Relaxed point defects in Ba2YFeO6 (Fm-3m)

Each is one defect in a periodic cell, named by the atoms that it adds and removes. Nearby atoms may have rearranged, and its site needn't be the most stable one. Unless it was free, the lattice is the bulk crystal's, which may come from another functional.

One O vacancy (Ba16Fe8O47Y8, net moment 1.2 μB), relaxed in r2SCAN+U:
79
Lattice="-8.2009 0 -8.2009 0 -8.2009 8.2009 -8.2009 8.2009 0" pbc="T T T"
O -8.015 0 -6.352
O -12.282 4.099 -6.296
Ba -10.266 2.051 -6.155
Ba -14.32 6.082 -6.085
O -8.194 -2.223 -4.101
O -10.401 0 -4.096
Y -8.184 0 -4.111
O -5.978 0 -4.077
Fe -4.101 0 -4.096
O -12.283 1.884 -4.102
O -8.194 2.223 -4.101
Fe -16.398 4.1 -4.1
O -14.511 4.1 -4.101
Y -12.277 4.1 -4.1
O -10.063 4.1 -4.1
O -12.283 6.317 -4.099
O -8.194 -4.101 -2.226
O -12.365 0 -2.168
O -4.095 0 -2.202
O -8.194 4.101 -2.226
Ba -10.231 -2.064 -2.06
Ba -14.32 2.119 -2.116
Ba -10.231 2.064 -2.06
Ba -6.139 -2.049 -2.044
Ba -6.139 2.049 -2.044
Ba -10.266 6.15 -2.046
O -8.191 0 -1.882
O -12.282 4.102 -1.905
O -8.015 -6.356 0
O -10.385 -4.099 0
Y -8.184 -4.111 0
O -5.994 -4.078 0
Fe -4.102 -4.098 0
O -12.364 -2.173 0
O -4.097 -2.206 0
O -8.192 -1.878 0
Y -12.145 0 0
O -10.066 0 0
Fe -8.172 0 0
O -6.339 0 0
Y -4.12 0 0
O -1.965 0.001 0
Fe -0.078 0 0
O -8.192 1.878 0
O -12.364 2.172 0
O -4.097 2.206 0
O -10.385 4.099 0
Y -8.184 4.111 0
O -5.994 4.078 0
Fe -4.102 4.098 0
O -8.015 6.356 0
O -4.081 -4.099 1.905
O -8.191 0 1.882
Ba -2.065 -2.051 2.046
Ba -6.139 -2.049 2.044
Ba -6.139 2.049 2.044
Ba -6.12 -6.081 2.116
Ba -10.231 -2.064 2.06
Ba -10.231 2.064 2.06
O -8.194 -4.101 2.226
O -12.365 0 2.168
O -4.095 0 2.202
O -8.194 4.101 2.226
O -4.082 -6.317 4.102
Fe -8.197 -4.1 4.1
O -6.31 -4.101 4.101
Y -4.076 -4.1 4.1
O -1.862 -4.1 4.1
O -8.194 -2.223 4.101
O -4.082 -1.884 4.099
O -10.401 0 4.096
Y -8.184 0 4.111
O -5.978 0 4.077
Fe -4.101 0 4.096
O -8.194 2.223 4.101
Ba -6.119 -2.119 6.085
Ba -2.065 -6.15 6.155
O -4.081 -4.102 6.296
O -8.015 0 6.352
